Relaxed structures from a DFT study of N on O's site in amorphous In-Ga-Zn oxide (In:Ga:Zn = 1:2:1)

They can include metastable forms and reference structures, such as a clean host or a free molecule. Learned potentials proposed many of the starting structures, and made any amorphous part.

A periodic cell (Ga36In18NO98Zn18, charge +1), relaxed in r2SCAN:
171
Lattice="12.9681 0 0 0 12.9681 0 0 0 12.9681" pbc="T T T"
In 8.486 12.787 0.049
O 12.941 1.465 0.117
Ga 11.396 8.401 0.1
Ga 5.749 10.799 0.167
Ga 1.169 6.333 0.258
O 2.573 7.674 0.317
O 11.599 10.27 0.313
O 12.682 5.012 0.446
O 5.172 5.2 0.531
Zn 2.63 3.605 0.598
O 6.8 9.308 0.684
Ga 8.598 9.749 0.692
O 9.695 8.218 0.828
O 12.921 7.738 0.902
In 11.099 1.373 1.007
O 3.397 1.875 1.108
O 4.562 11.958 1.125
Ga 1.509 1.208 1.206
O 7.674 3.642 1.186
Ga 9.168 6.449 1.173
O 7.073 11.871 1.16
O 2.309 5.31 1.302
Zn 3.797 6.531 1.384
O 1.739 10.315 1.357
O 9.11 1.087 1.616
O 7.449 6.595 1.728
Ga 6.534 5.016 1.755
Ga 12.777 4.134 2.047
Ga 0.816 8.93 2.046
Ga 11.192 10.918 2.044
O 1.195 2.879 2.1
Zn 6.357 8.165 2.222
O 9.359 10.643 2.208
O 10.362 5.671 2.285
O 11.661 12.631 2.328
O 6.279 1.5 2.429
Ga 7.934 2.234 2.4
O 11.402 2.918 2.398
Ga 5.933 12.645 2.417
In 2.904 11.629 2.512
O 1.325 12.958 2.587
O 4.576 7.642 2.748
Zn 4.405 1.971 2.756
O 12.223 9.671 2.966
O 1.725 8.022 3.354
O 4.237 0.117 3.475
O 6.306 4.773 3.547
O 3.719 3.454 3.729
O 0.35 4.876 3.703
Ga 12.81 0.213 3.777
O 7.295 8.752 3.835
O 8.772 2.922 3.895
Ga 3.463 8.525 3.924
O 6.557 11.744 3.922
Ga 10.614 2.653 4.044
Ga 10.598 5.864 4.039
In 1.737 3.311 4.13
O 3.603 10.385 4.059
In 8.266 10.632 4.081
Zn 0.716 6.695 4.268
O 11.228 1.01 4.594
O 11.754 7.19 4.572
Ga 11.565 9.022 4.563
O 1.001 1.491 4.721
Ga 4.923 4.347 4.715
O 10.975 4.247 4.982
O 9.92 9.642 5.03
O 9.089 6.341 5.06
Ga 7.616 7.578 5.144
In 4.861 11.998 5.134
In 7.807 4.31 5.151
O 0.378 11.988 5.22
O 6.069 3.18 5.607
O 3.453 8.219 5.74
Ga 1.603 0.295 5.929
Zn 10.334 12.854 5.874
O 6.804 6.123 5.969
O 12.704 9.322 5.995
O 4.101 5.257 6.112
O 8.62 11.604 6.133
O 1.559 3.735 6.23
O 0.845 6.418 6.242
In 12.605 4.527 6.328
O 3.06 12.252 6.397
Zn 3.157 10.014 6.466
O 9.283 1.369 6.633
Zn 2.753 6.721 6.668
O 7.829 8.627 6.684
Ga 12.85 11.01 6.72
O 5.75 0.356 6.762
O 5.13 10.552 6.783
Ga 9.294 9.878 6.859
O 8.83 4.208 7.024
O 11.165 11.585 7.12
Ga 5.49 5.827 7.233
In 9.355 6.368 7.238
In 12.465 7.659 7.244
In 5.521 2.45 7.425
Ga 10.002 2.786 7.467
O 11.849 2.84 7.456
Zn 6.121 9.059 7.513
In 7.963 0.153 7.647
O 0.991 0.665 7.648
O 11.415 5.743 7.625
O 10.361 8.258 7.578
Ga 2.475 3.985 7.788
O 1.968 9.746 7.937
Ga 5.162 12.006 7.94
O 5.31 7.388 8.129
O 3.648 2.617 8.253
O 5.955 4.434 8.287
N 1.058 10.85 8.3
O 2.72 5.725 8.414
Ga 0.137 2.019 8.614
O 9.086 10.319 8.701
O 7.039 1.924 8.799
Ga 2.074 12.483 8.751
Zn 10.509 11.724 8.91
O 6.717 12.092 8.999
O 1.222 3.451 9.104
In 7.743 4.014 9.178
O 12.72 8.248 9.219
O 3.834 11.971 9.172
O 9.717 3.138 9.315
Zn 10.731 4.865 9.31
O 8.952 5.868 9.285
O 9.362 0.153 9.405
O 5.89 9.512 9.575
In 10.312 8.661 9.71
Ga 5.419 7.764 9.942
Ga 0.324 9.963 9.874
O 1.916 0.763 10.097
O 12.287 1.568 10.215
Ga 2.931 5.959 10.231
O 11.408 10.45 10.183
In 7.706 10.402 10.335
In 3.241 2.463 10.356
In 6.543 0.726 10.508
O 3.666 7.628 10.538
Zn 4.653 10.865 10.487
Zn 12.74 6.815 10.552
In 10.215 1.562 10.691
O 11.955 4.977 10.692
O 8.516 8.491 10.697
O 4.022 4.575 10.816
Zn 0.591 3.996 11.002
O 6.319 6.6 11.004
Zn 8.307 6.642 11.1
O 7.093 3.997 11.237
O 4.75 1.336 11.262
O 1.388 6.022 11.289
O 1.483 9.657 11.268
O 11.274 7.731 11.405
O 0.011 11.944 11.413
Ga 0.642 0.751 11.478
O 6.33 11.653 11.505
Ga 5.586 5.039 11.682
O 8.037 1.467 11.771
Ga 11.238 11.4 11.832
O 1.882 2.934 11.865
Ga 2.964 8.732 11.894
O 4.293 9.981 12.126
O 9.041 10.835 12.167
O 10.506 0.074 12.288
O 10.173 2.954 12.373
Zn 11.022 4.773 12.424
Ga 8.345 3.36 12.455
O 9.183 5.538 12.501
Zn 1.328 11.137 12.636
Zn 3.971 0.48 12.79
O 2.091 12.939 12.769

A periodic cell (Ga36In18NO98Zn18, charge +1), relaxed in HSE06:
171
Lattice="12.9681 0 0 0 12.9681 0 0 0 12.9681" pbc="T T T"
In 8.497 12.783 0.049
O 12.942 1.466 0.12
Ga 11.392 8.418 0.107
Ga 5.749 10.795 0.153
Ga 1.166 6.34 0.254
O 2.577 7.668 0.288
O 11.586 10.287 0.328
O 12.674 5.025 0.452
O 5.193 5.21 0.526
Zn 2.622 3.601 0.593
O 6.801 9.322 0.707
Ga 8.595 9.77 0.711
O 9.697 8.246 0.842
O 12.922 7.758 0.898
In 11.108 1.366 1.013
O 3.399 1.877 1.115
O 4.568 11.948 1.118
O 7.07 11.884 1.136
Ga 1.512 1.203 1.212
O 7.666 3.622 1.175
Ga 9.168 6.477 1.185
O 2.308 5.313 1.283
Zn 3.798 6.536 1.366
O 1.731 10.318 1.368
O 9.117 1.104 1.593
Ga 6.548 5.011 1.75
O 7.45 6.591 1.748
Ga 12.795 4.135 2.039
O 1.197 2.87 2.105
Ga 0.799 8.944 2.059
Ga 11.185 10.932 2.057
Zn 6.355 8.163 2.24
O 9.354 10.66 2.23
O 10.342 5.702 2.313
O 11.667 12.64 2.34
Ga 7.942 2.234 2.407
O 11.402 2.934 2.376
Ga 5.944 12.634 2.412
O 6.297 1.485 2.451
In 2.912 11.625 2.501
O 1.336 12.953 2.589
O 4.564 7.643 2.746
Zn 4.412 1.956 2.763
O 12.209 9.685 2.982
O 1.709 8.03 3.355
O 4.254 0.093 3.459
O 6.305 4.729 3.534
O 0.381 4.875 3.684
Ga 12.826 0.219 3.788
O 3.715 3.421 3.761
O 7.316 8.741 3.845
O 8.787 2.934 3.893
Ga 3.45 8.525 3.917
O 6.565 11.727 3.915
Ga 10.633 2.677 4.028
O 3.609 10.381 4.032
In 1.735 3.31 4.136
Ga 10.597 5.88 4.058
In 8.264 10.619 4.098
Zn 0.704 6.693 4.274
O 11.244 1.038 4.588
O 11.751 7.207 4.577
Ga 11.558 9.034 4.579
O 1.034 1.484 4.723
Ga 4.923 4.34 4.712
O 11.011 4.26 4.973
O 9.103 6.346 5.101
O 9.914 9.644 5.053
In 4.87 11.982 5.114
In 7.796 4.295 5.155
Ga 7.628 7.569 5.155
O 0.389 11.994 5.229
O 6.064 3.186 5.624
O 3.421 8.224 5.731
Ga 1.623 0.287 5.931
O 6.792 6.109 5.929
Zn 10.34 12.885 5.878
O 12.667 9.34 6.028
O 4.109 5.267 6.097
O 8.621 11.596 6.147
O 1.55 3.751 6.234
O 0.823 6.425 6.254
In 12.603 4.525 6.354
O 3.084 12.245 6.361
Zn 3.15 10.02 6.459
O 9.259 1.361 6.645
Zn 2.746 6.709 6.663
O 7.802 8.631 6.682
Ga 12.851 11.031 6.734
O 5.746 0.364 6.751
O 5.124 10.558 6.772
Ga 9.254 9.86 6.867
O 8.842 4.199 7.005
O 11.208 11.679 7.14
Ga 5.502 5.816 7.215
In 12.447 7.661 7.246
In 9.38 6.335 7.253
In 5.519 2.448 7.43
Ga 9.993 2.774 7.463
O 11.839 2.829 7.456
Zn 6.096 9.059 7.509
In 7.951 0.141 7.649
O 11.423 5.734 7.642
O 10.34 8.236 7.599
O 1.032 0.675 7.651
Ga 2.461 3.974 7.8
O 1.968 9.778 7.944
Ga 5.138 12.021 7.913
O 5.317 7.369 8.117
O 3.657 2.634 8.272
O 5.981 4.428 8.265
N 1.065 10.855 8.305
O 2.717 5.71 8.417
Ga 0.131 2.005 8.608
O 9.093 10.324 8.701
O 7.019 1.915 8.806
Ga 2.065 12.482 8.778
Zn 10.503 11.738 8.904
O 6.693 12.089 8.981
O 1.199 3.442 9.095
In 7.738 3.997 9.186
O 12.718 8.255 9.208
O 3.827 11.972 9.16
O 9.704 3.119 9.305
Zn 10.721 4.841 9.325
O 8.94 5.835 9.276
O 9.339 0.151 9.419
O 5.904 9.491 9.567
In 10.325 8.685 9.713
Ga 5.423 7.746 9.926
Ga 0.324 9.96 9.87
O 1.912 0.766 10.112
O 12.278 1.536 10.2
Ga 2.936 5.954 10.229
O 11.414 10.469 10.184
In 7.71 10.387 10.332
In 3.247 2.454 10.364
In 6.529 0.698 10.495
O 3.674 7.62 10.525
Zn 4.672 10.848 10.458
Zn 12.73 6.821 10.555
In 10.219 1.551 10.68
O 11.945 4.985 10.702
O 8.531 8.495 10.674
O 4.033 4.578 10.816
Zn 0.6 4.016 10.986
O 6.325 6.595 10.992
Zn 8.317 6.646 11.095
O 4.747 1.316 11.25
O 7.102 3.996 11.24
O 1.387 6.027 11.279
O 1.493 9.664 11.253
O 11.294 7.783 11.402
O 0.013 11.946 11.431
Ga 0.637 0.748 11.485
O 6.34 11.627 11.483
Ga 5.595 5.042 11.68
O 7.997 1.433 11.777
Ga 11.246 11.405 11.84
O 1.89 2.945 11.851
Ga 2.969 8.731 11.874
O 4.292 9.981 12.108
O 9.035 10.838 12.177
O 10.506 0.078 12.287
O 10.139 2.948 12.337
Zn 11.001 4.769 12.431
Ga 8.306 3.275 12.45
O 9.208 5.599 12.515
Zn 1.34 11.134 12.636
Zn 3.969 0.486 12.799
O 2.088 12.944 12.775

A periodic cell (Ga36In18O99Zn18), relaxed in r2SCAN:
171
Lattice="12.9681 0 0 0 12.9681 0 0 0 12.9681" pbc="T T T"
In 8.357 12.752 0.045
O 12.897 1.491 0.141
Ga 1.163 6.329 0.239
Ga 5.778 10.852 0.167
O 11.619 10.292 0.289
O 12.671 5.005 0.404
O 2.543 7.741 0.436
O 5.235 5.328 0.518
Zn 2.574 3.579 0.577
O 6.785 9.295 0.687
Ga 8.591 9.728 0.747
O 12.912 7.742 0.836
O 9.743 8.221 0.773
In 11.03 1.351 0.976
O 3.365 1.877 1.14
O 4.565 11.981 1.138
Ga 1.464 1.206 1.201
O 7.636 3.638 1.184
O 2.338 5.311 1.244
Ga 9.22 6.476 1.193
O 1.753 10.347 1.258
Zn 3.804 6.539 1.417
O 7.09 11.8 1.36
O 9.033 1.092 1.588
Ga 6.57 5.063 1.756
O 7.519 6.626 1.826
Ga 0.88 8.923 1.943
Ga 12.701 4.12 2.002
Ga 11.203 10.892 2.022
O 1.166 2.91 2.065
Zn 6.344 8.19 2.248
O 10.415 5.683 2.3
O 9.386 10.566 2.268
O 11.611 12.622 2.317
Ga 7.879 2.231 2.414
O 11.362 2.887 2.39
O 6.237 1.467 2.497
In 2.88 11.633 2.476
Ga 5.901 12.601 2.547
O 1.292 12.957 2.585
Zn 4.354 1.922 2.798
O 4.57 7.648 2.793
O 12.295 9.684 2.932
O 1.714 8.044 3.335
O 6.302 4.742 3.529
O 4.174 0.08 3.55
O 0.304 4.914 3.621
Ga 12.75 0.221 3.748
O 3.695 3.44 3.745
O 8.746 2.945 3.886
O 7.275 8.793 3.873
Ga 10.58 2.651 4.042
Ga 3.433 8.553 3.955
O 3.6 10.384 4.001
In 1.698 3.379 4.082
Ga 10.61 5.873 4.062
In 8.243 10.676 4.095
O 6.456 11.703 4.074
Zn 0.665 6.713 4.196
Ga 11.639 9.081 4.541
O 11.168 0.997 4.585
O 0.874 1.585 4.648
O 11.733 7.235 4.603
Ga 4.934 4.319 4.7
O 10.978 4.24 4.975
O 9.986 9.688 5.008
O 9.082 6.328 5.063
Ga 7.619 7.572 5.12
In 7.808 4.328 5.173
In 4.671 11.879 5.239
O 0.349 12.059 5.238
O 6.079 3.172 5.611
O 3.437 8.048 5.729
Ga 1.502 0.46 5.902
O 6.734 6.15 5.899
Zn 10.278 12.87 5.874
O 12.785 9.352 5.999
O 4.105 5.204 6.108
O 8.621 11.633 6.098
O 1.557 3.744 6.22
O 0.787 6.357 6.165
In 12.567 4.484 6.367
Zn 2.659 6.495 6.538
O 9.225 1.422 6.592
O 2.996 12.612 6.579
O 8.058 8.493 6.709
Ga 12.859 11.05 6.731
O 5.762 0.357 6.803
Ga 9.499 9.989 6.844
O 5.254 10.529 6.92
O 8.797 4.272 7.051
O 11.085 11.457 7.084
Ga 5.456 5.913 7.21
In 12.456 7.642 7.186
Zn 3.878 9.081 7.222
In 9.327 6.514 7.259
In 5.495 2.48 7.429
Ga 9.92 2.807 7.508
O 11.769 2.873 7.51
In 7.913 0.194 7.628
O 0.78 0.72 7.588
O 11.368 5.788 7.588
O 10.5 8.377 7.689
Zn 6.624 9.246 7.74
Ga 2.457 3.974 7.807
O 5.33 7.55 8.047
Ga 5.186 12.053 8.026
O 3.624 2.616 8.271
O 5.919 4.52 8.268
O 0.97 11.065 8.28
O 2.8 5.715 8.425
Ga 2.124 12.626 8.518
O 8.882 10.353 8.629
Ga 0.088 2.047 8.667
O 6.999 1.997 8.814
O 3.151 9.415 8.897
Zn 10.459 11.772 8.914
O 0.336 8.111 9.019
O 1.14 3.536 9.062
O 6.732 12.15 9.081
In 7.699 4.103 9.184
O 3.833 12.16 9.222
O 9.394 0.291 9.265
O 9.66 3.205 9.349
Zn 10.701 4.912 9.289
O 8.944 5.948 9.275
Ga 1.395 9.578 9.383
O 5.976 9.527 9.632
In 10.231 8.816 9.762
Ga 5.432 7.776 9.922
O 1.816 0.85 9.959
Zn 4.221 10.508 10.174
O 11.168 10.587 10.2
O 12.247 1.721 10.294
Ga 2.958 5.926 10.262
In 3.224 2.438 10.372
Zn 12.82 6.874 10.45
In 6.496 0.789 10.526
In 7.694 10.504 10.463
In 10.166 1.593 10.704
O 11.948 5.07 10.651
O 8.463 8.545 10.745
O 3.811 7.485 10.78
O 4.022 4.524 10.856
O 6.376 6.537 10.851
Zn 0.533 4.008 10.981
Zn 8.332 6.685 11.111
O 1.682 9.682 11.219
O 4.741 1.412 11.335
O 7.089 4.01 11.252
O 1.409 6.034 11.298
O 11.37 7.835 11.261
Ga 0.631 0.824 11.468
O 12.943 12.06 11.468
Ga 5.592 5.066 11.67
O 6.577 11.872 11.708
O 8.029 1.499 11.765
O 1.817 2.917 11.836
Ga 11.25 11.448 11.808
Ga 3.075 8.741 12.019
O 4.414 10.02 12.039
O 10.409 0.087 12.271
O 9.024 10.815 12.264
O 10.153 2.995 12.385
Zn 11.005 4.798 12.37
Ga 8.311 3.315 12.462
O 9.202 5.606 12.509
Zn 1.306 11.171 12.517
O 2.088 0.025 12.726
Zn 3.975 0.488 12.825
Ga 11.419 8.449 12.961

A periodic cell (Ga36In18NO98Zn18, net moment 1 μB), relaxed in r2SCAN:
171
Lattice="12.9681 0 0 0 12.9681 0 0 0 12.9681" pbc="T T T"
In 8.496 12.774 0.046
Ga 11.38 8.451 0.054
O 12.944 1.501 0.171
Ga 5.774 10.834 0.183
Ga 1.134 6.319 0.255
O 11.582 10.316 0.278
O 2.546 7.667 0.389
O 12.652 5.013 0.47
O 5.192 5.209 0.54
Zn 2.564 3.571 0.556
O 6.772 9.315 0.745
Ga 8.567 9.758 0.719
O 12.898 7.755 0.85
O 9.693 8.245 0.813
In 11.087 1.38 1.012
O 3.379 1.9 1.126
O 4.576 12.025 1.083
O 7.683 3.645 1.184
Ga 9.177 6.478 1.193
O 1.732 10.305 1.219
O 7.076 11.891 1.189
Ga 1.501 1.189 1.257
O 2.281 5.271 1.266
Zn 3.78 6.465 1.407
O 9.096 1.1 1.608
Ga 6.545 5.019 1.771
O 7.462 6.6 1.781
Ga 0.843 8.926 1.978
Ga 11.198 10.928 2.021
O 1.167 2.862 2.149
Ga 12.769 4.144 2.074
Zn 6.319 8.155 2.247
O 9.365 10.642 2.219
O 10.363 5.734 2.335
O 6.262 1.518 2.435
Ga 7.92 2.242 2.41
O 11.369 2.948 2.393
In 2.91 11.616 2.39
O 11.622 12.645 2.358
Ga 5.918 12.665 2.429
O 1.289 12.887 2.577
Zn 4.382 1.967 2.784
O 4.567 7.553 2.77
O 12.236 9.672 2.933
O 1.698 8.036 3.338
O 4.215 0.1 3.469
O 6.287 4.717 3.544
O 3.704 3.455 3.746
O 0.354 4.9 3.716
Ga 12.803 0.212 3.792
O 3.706 10.347 3.84
O 8.765 2.928 3.899
Ga 3.457 8.509 3.903
O 7.247 8.766 3.87
O 6.55 11.749 3.921
Ga 10.604 2.678 4.045
Ga 10.565 5.896 4.094
In 8.257 10.632 4.072
In 1.724 3.306 4.162
Zn 0.749 6.706 4.33
Ga 11.586 9.048 4.544
O 11.245 1.052 4.616
O 1.089 1.421 4.7
O 11.738 7.204 4.657
Ga 4.922 4.305 4.758
O 10.96 4.264 4.99
O 9.927 9.64 5.021
O 9.019 6.328 5.099
Ga 7.522 7.547 5.144
In 4.812 11.868 5.082
In 7.794 4.313 5.165
O 0.288 11.996 5.258
O 6.103 3.121 5.585
O 3.468 8.234 5.703
Zn 10.301 12.872 5.85
Ga 1.616 0.208 5.928
O 6.619 6.104 5.876
O 12.719 9.327 5.999
O 8.578 11.61 6.084
O 1.491 3.698 6.23
O 4.022 5.036 6.235
In 12.584 4.548 6.345
O 0.856 6.428 6.298
O 3.006 12.024 6.336
O 9.255 1.38 6.619
O 5.668 0.337 6.74
O 7.881 8.512 6.723
Zn 3.193 9.939 6.677
Ga 12.768 11.007 6.746
O 5.17 10.514 6.804
Ga 9.316 9.916 6.853
O 8.797 4.228 7.041
Zn 2.591 7.178 7.074
O 11.05 11.526 7.085
Ga 5.389 5.816 7.247
In 12.361 7.623 7.183
In 9.265 6.469 7.287
In 5.524 2.441 7.404
Ga 9.975 2.796 7.47
O 11.832 2.853 7.455
In 7.932 0.145 7.632
O 1.095 0.742 7.632
Ga 2.615 4.12 7.618
O 11.322 5.75 7.594
O 10.369 8.329 7.636
Zn 6.188 9.051 7.565
Ga 5.121 11.999 7.931
O 2.406 8.902 8.099
O 3.654 2.662 8.192
O 5.341 7.381 8.15
O 5.951 4.439 8.286
N 0.849 11.033 8.376
O 2.794 5.786 8.464
Ga 0.211 2.112 8.563
O 8.961 10.392 8.647
O 7.031 1.928 8.783
Ga 1.997 12.513 8.828
Zn 10.445 11.761 8.916
O 1.305 3.544 9.031
O 6.664 12.121 8.997
O 3.75 11.86 9.131
In 7.728 4.018 9.177
O 12.82 8.132 9.156
O 9.708 3.154 9.317
Zn 10.692 4.893 9.298
O 8.916 5.872 9.295
O 9.35 0.247 9.361
Ga 1.186 9.427 9.368
O 5.883 9.504 9.607
In 10.359 8.791 9.749
Ga 5.443 7.744 9.966
O 1.972 0.814 10.117
O 12.366 1.728 10.216
O 11.235 10.594 10.201
In 3.248 2.537 10.278
Ga 2.935 5.939 10.286
In 7.69 10.413 10.36
In 6.53 0.744 10.501
Zn 12.715 6.786 10.546
Zn 4.633 10.857 10.508
O 8.524 8.502 10.643
In 10.277 1.581 10.671
O 11.922 4.973 10.683
O 3.739 7.555 10.669
Zn 0.553 3.961 10.898
O 4.028 4.558 10.866
O 6.364 6.583 11.014
Zn 8.355 6.671 11.111
O 1.715 9.65 11.118
O 4.74 1.399 11.224
O 7.097 3.976 11.244
O 1.372 6.012 11.304
O 11.275 7.751 11.371
O 0.093 12.097 11.405
Ga 0.718 0.896 11.516
O 6.279 11.691 11.498
Ga 5.612 5.038 11.698
O 8.013 1.45 11.788
O 1.83 2.893 11.812
Ga 11.392 11.476 11.776
Ga 3.049 8.707 11.993
O 4.354 9.968 12.175
O 8.891 10.832 12.196
O 10.513 0.08 12.271
O 10.162 2.951 12.363
Zn 11.007 4.77 12.432
Ga 8.32 3.285 12.456
O 9.208 5.586 12.522
Zn 1.39 11.151 12.467
Zn 3.985 0.555 12.765
O 2.128 12.963 12.802

A periodic cell (Ga36In18NO98Zn18, net moment 1 μB), relaxed in HSE06:
171
Lattice="12.9681 0 0 0 12.9681 0 0 0 12.9681" pbc="T T T"
Ga 11.375 8.464 0.061
In 8.502 12.774 0.052
O 12.945 1.501 0.166
Ga 5.773 10.832 0.175
Ga 1.134 6.329 0.25
O 11.562 10.328 0.293
O 2.551 7.662 0.359
Zn 2.562 3.57 0.547
O 12.646 5.031 0.473
O 5.209 5.212 0.536
Ga 8.563 9.773 0.74
O 12.9 7.776 0.847
O 9.694 8.268 0.829
O 6.772 9.332 0.769
In 11.096 1.376 1.013
O 3.382 1.902 1.126
O 4.575 12.012 1.084
O 7.672 3.627 1.179
O 2.282 5.276 1.248
Ga 9.176 6.501 1.204
O 1.72 10.31 1.235
O 7.068 11.908 1.172
Ga 1.504 1.187 1.252
Zn 3.781 6.471 1.386
O 9.105 1.115 1.592
Ga 6.553 5.012 1.772
O 7.459 6.593 1.789
Ga 0.819 8.942 1.994
Ga 11.185 10.94 2.033
O 1.173 2.857 2.145
Ga 12.789 4.146 2.062
O 9.355 10.657 2.244
Zn 6.32 8.152 2.262
Ga 7.929 2.24 2.418
O 11.377 2.957 2.374
O 10.34 5.756 2.36
In 2.912 11.612 2.389
Ga 5.923 12.654 2.432
O 11.634 12.652 2.357
O 6.28 1.503 2.467
O 1.306 12.895 2.58
Zn 4.387 1.953 2.784
O 4.554 7.566 2.757
O 12.216 9.685 2.95
O 1.682 8.046 3.339
O 4.226 0.082 3.461
O 6.283 4.693 3.541
O 0.385 4.901 3.692
Ga 12.813 0.221 3.793
O 3.702 3.419 3.777
O 3.686 10.348 3.843
O 8.781 2.946 3.896
Ga 3.444 8.51 3.893
O 7.271 8.75 3.878
O 6.542 11.721 3.918
Ga 10.623 2.699 4.029
Ga 10.568 5.905 4.108
In 8.249 10.62 4.093
In 1.721 3.307 4.16
Zn 0.738 6.704 4.333
O 11.248 1.069 4.601
Ga 11.572 9.056 4.559
O 1.095 1.426 4.701
O 11.734 7.219 4.654
Ga 4.924 4.286 4.759
O 11 4.276 4.981
O 9.919 9.648 5.045
O 9.036 6.332 5.134
In 4.808 11.864 5.073
In 7.789 4.303 5.17
Ga 7.541 7.541 5.159
O 0.299 12.004 5.255
O 6.109 3.121 5.599
O 3.458 8.222 5.687
Zn 10.301 12.895 5.85
Ga 1.624 0.212 5.923
O 6.63 6.094 5.862
O 12.685 9.342 6.024
O 8.569 11.604 6.097
O 1.491 3.723 6.223
O 4.04 5.024 6.236
O 0.828 6.44 6.307
O 3.012 12.032 6.322
In 12.587 4.549 6.372
O 9.24 1.372 6.636
O 5.66 0.345 6.736
O 7.858 8.526 6.722
Zn 3.195 9.929 6.655
Ga 12.762 11.029 6.744
O 5.162 10.521 6.793
Ga 9.271 9.899 6.862
O 8.815 4.22 7.024
Zn 2.577 7.179 7.075
O 11.076 11.599 7.097
Ga 5.408 5.801 7.235
In 12.349 7.633 7.194
In 9.293 6.434 7.299
In 5.525 2.44 7.409
Ga 9.974 2.787 7.465
O 11.828 2.849 7.458
In 7.926 0.139 7.641
O 1.115 0.748 7.627
Ga 2.613 4.113 7.622
O 11.335 5.747 7.611
Zn 6.164 9.05 7.562
O 10.351 8.309 7.656
Ga 5.11 12.008 7.913
O 5.351 7.361 8.143
O 2.407 8.908 8.085
O 3.667 2.676 8.209
O 5.982 4.431 8.27
N 0.85 11.045 8.376
O 2.789 5.774 8.464
Ga 0.208 2.099 8.564
O 8.959 10.393 8.649
O 7.015 1.918 8.79
Ga 2.01 12.523 8.823
Zn 10.433 11.771 8.909
O 1.292 3.534 9.019
O 6.648 12.12 8.984
O 12.831 8.141 9.15
O 3.75 11.862 9.12
In 7.73 3.999 9.187
O 9.702 3.137 9.307
Zn 10.689 4.869 9.31
O 8.91 5.844 9.288
O 9.328 0.249 9.38
Ga 1.201 9.427 9.355
O 5.899 9.484 9.602
In 10.365 8.81 9.754
Ga 5.449 7.727 9.952
O 1.963 0.817 10.114
O 12.355 1.694 10.201
O 11.206 10.614 10.214
In 3.252 2.526 10.283
Ga 2.942 5.932 10.282
In 7.697 10.396 10.366
In 6.519 0.72 10.491
Zn 12.711 6.795 10.548
Zn 4.653 10.842 10.486
O 8.54 8.504 10.635
In 10.282 1.573 10.663
O 11.92 4.979 10.689
O 3.749 7.546 10.656
Zn 0.571 3.986 10.881
O 4.039 4.556 10.863
O 6.367 6.577 11.007
Zn 8.36 6.671 11.105
O 1.737 9.655 11.1
O 4.734 1.376 11.208
O 7.108 3.977 11.248
O 1.375 6.015 11.294
O 11.293 7.793 11.369
O 0.089 12.089 11.426
Ga 0.712 0.884 11.514
O 6.286 11.667 11.481
Ga 5.62 5.037 11.696
O 7.965 1.419 11.805
O 1.837 2.902 11.797
Ga 11.388 11.482 11.788
Ga 3.06 8.702 11.972
O 4.358 9.965 12.164
O 8.876 10.836 12.212
O 10.508 0.087 12.274
O 10.13 2.946 12.332
Zn 10.993 4.764 12.433
Ga 8.288 3.223 12.457
O 9.232 5.637 12.534
Zn 1.401 11.146 12.468
O 2.125 0.001 12.797
Zn 3.983 0.556 12.772
